Relaxed structures: P4/mmm CoPt(001) on F-43m SiGe(110)

6 cells of CoPt(001) on 2 of SiGe(110), with [100] along [001]; the film is strained by +3.5% and −2.4% in the plane and −0.6% along its normal. The learned potential PET-MAD placed the film on the substrate, for up to three pairs of terminations. DFT then relaxed up to 6 Å on each side of the interface, with the rest of the substrate held and the rest of the film rigid, and the same atoms of each slab alone.

The interface (24 Co, 24 Ge, 4 H, 24 Pt and 24 Si atoms), relaxed in r2SCAN+rVV10:
100
Lattice="0 5.5305 0 -7.8213 0 0 0 0 50.4" pbc="T T F"
H -7.807 0.519 6.624
H -3.897 0.519 6.624
H -5.859 3.64 6.594
H -1.949 3.64 6.594
Si -7.814 1.399 7.831
Si -3.903 1.399 7.831
Ge -5.858 2.748 7.846
Ge -1.948 2.748 7.846
Ge -7.814 0.002 9.766
Ge -3.903 0.002 9.766
Si -5.86 4.153 9.765
Si -1.95 4.153 9.765
Si -7.819 1.384 11.719
Si -3.908 1.384 11.719
Ge -5.862 2.767 11.721
Ge -1.952 2.767 11.721
Ge -3.911 0 13.675
Ge 0 0 13.675
Si -5.866 4.148 13.675
Si -1.955 4.148 13.675
Si -3.911 1.383 15.63
Si 0 1.383 15.63
Ge -5.866 2.765 15.63
Ge -1.955 2.765 15.63
Ge -3.911 0 17.585
Ge 0 0 17.585
Si -5.866 4.148 17.585
Si -1.955 4.148 17.585
Si -3.911 1.383 19.54
Si 0 1.383 19.54
Ge -5.866 2.765 19.54
Ge -1.955 2.765 19.54
Ge -3.911 0 21.496
Ge 0 0 21.496
Si -5.866 4.148 21.496
Si -1.955 4.148 21.496
Si -3.911 1.383 23.451
Si 0 1.383 23.451
Ge -5.866 2.765 23.451
Ge -1.955 2.765 23.451
Ge -7.814 5.467 25.333
Ge -3.915 0.015 25.414
Si -5.861 4.123 25.426
Si -1.965 4.184 25.364
Si -0.091 1.299 27.237
Si -3.858 1.468 27.313
Ge -5.929 2.684 27.346
Ge -1.874 2.864 27.317
Ge -0.774 0.556 29.449
Ge -3.78 0.545 29.489
Si -6.106 3.375 29.619
Si -1.15 3.363 29.614
Co -2.319 1.914 30.936
Co -7.513 2.026 30.94
Co -7.506 4.656 30.915
Co -2.321 4.801 30.91
Co -4.921 1.974 31.017
Co -4.92 4.717 30.988
Pt -0.995 0.581 32.744
Pt -1.017 3.353 32.733
Pt -6.226 0.576 32.757
Pt -3.608 0.586 32.808
Pt -6.224 3.348 32.801
Pt -3.603 3.354 32.752
Co -7.533 1.968 34.606
Co -4.918 1.967 34.6
Co -2.296 1.965 34.606
Co -7.532 4.724 34.611
Co -4.916 4.728 34.601
Co -2.302 4.731 34.61
Pt -6.221 0.582 36.44
Pt -3.614 0.582 36.44
Pt -1.007 0.582 36.44
Pt -6.221 3.347 36.44
Pt -3.614 3.347 36.44
Pt -1.007 3.347 36.44
Co -7.524 1.964 38.284
Co -4.917 1.964 38.284
Co -2.31 1.964 38.284
Co -7.524 4.73 38.284
Co -4.917 4.73 38.284
Co -2.31 4.73 38.284
Pt -6.221 0.582 40.129
Pt -3.614 0.582 40.129
Pt -1.007 0.582 40.129
Pt -6.221 3.347 40.129
Pt -3.614 3.347 40.129
Pt -1.007 3.347 40.129
Co -7.524 1.964 41.974
Co -4.917 1.964 41.974
Co -2.31 1.964 41.974
Co -7.524 4.73 41.974
Co -4.917 4.73 41.974
Co -2.31 4.73 41.974
Pt -6.221 0.582 43.819
Pt -3.614 0.582 43.819
Pt -1.007 0.582 43.819
Pt -6.221 3.347 43.819
Pt -3.614 3.347 43.819
Pt -1.007 3.347 43.819

The strained slab of P4/mmm CoPt(001) alone (24 Co and 24 Pt atoms), relaxed in r2SCAN+rVV10:
48
Lattice="0 5.5305 0 -7.8213 0 0 0 0 25.92" pbc="T T F"
Co -7.525 1.963 6.546
Co -4.918 1.963 6.546
Co -2.311 1.963 6.546
Co -7.525 4.728 6.546
Co -4.918 4.728 6.546
Co -2.311 4.728 6.546
Pt -6.221 0.58 8.345
Pt -3.614 0.58 8.345
Pt -1.007 0.58 8.345
Pt -6.221 3.345 8.345
Pt -3.614 3.345 8.345
Pt -1.007 3.345 8.345
Co -7.525 1.962 10.187
Co -4.918 1.962 10.187
Co -2.311 1.962 10.187
Co -7.525 4.728 10.187
Co -4.918 4.728 10.187
Co -2.311 4.728 10.187
Pt -6.221 0.58 12.038
Pt -3.614 0.58 12.038
Pt -1.007 0.58 12.038
Pt -6.221 3.345 12.038
Pt -3.614 3.345 12.038
Pt -1.007 3.345 12.038
Co -7.525 1.963 13.882
Co -4.918 1.963 13.882
Co -2.311 1.963 13.882
Co -7.525 4.728 13.882
Co -4.918 4.728 13.882
Co -2.311 4.728 13.882
Pt -6.221 0.58 15.727
Pt -3.614 0.58 15.727
Pt -1.007 0.58 15.727
Pt -6.221 3.345 15.727
Pt -3.614 3.345 15.727
Pt -1.007 3.345 15.727
Co -7.525 1.963 17.572
Co -4.918 1.963 17.572
Co -2.311 1.963 17.572
Co -7.525 4.728 17.572
Co -4.918 4.728 17.572
Co -2.311 4.728 17.572
Pt -6.221 0.58 19.416
Pt -3.614 0.58 19.416
Pt -1.007 0.58 19.416
Pt -6.221 3.345 19.416
Pt -3.614 3.345 19.416
Pt -1.007 3.345 19.416
